Relaxed structures from a DFT study of gaseous AlF2(NH2); name: amidodifluoroaluminium

They can include metastable forms and fragments. An ion may have rearranged or come apart. Learned potentials proposed many of the starting structures.

The neutral form of AlF2(NH2) (1 Al, 2 F, 2 H and 1 N atoms, singlet), relaxed in ωB97X-D3(BJ):
6
pbc="F F F"
Al 0.654 -0.122 -0.416
F 0.848 -1.495 -1.305
F 1.86 0.998 -0.422
N -0.804 0.146 0.513
H -0.975 0.963 1.077
H -1.582 -0.491 0.553

The cation of AlF2(NH2) (1 Al, 2 F, 2 H and 1 N atoms, charge +1, doublet), relaxed in ωB97X-D3(BJ):
6
pbc="F F F"
Al 0.339 -0.474 0.799
F -0.511 -0.001 2.082
F 1.546 -1.447 0.361
N -0.325 0.456 -0.769
H -1.084 1.146 -0.753
H 0.036 0.321 -1.72

The anion of AlF2(NH2) (1 Al, 2 F, 2 H and 1 N atoms, charge -1, doublet), relaxed in ωB97X-D3(BJ):
6
pbc="F F F"
Al 0.772 -0.45 0.054
F 1.043 -1.027 -1.532
F 1.941 0.719 0.489
N -0.909 0.312 0.132
H -1.171 0.726 1.019
H -1.676 -0.28 -0.162
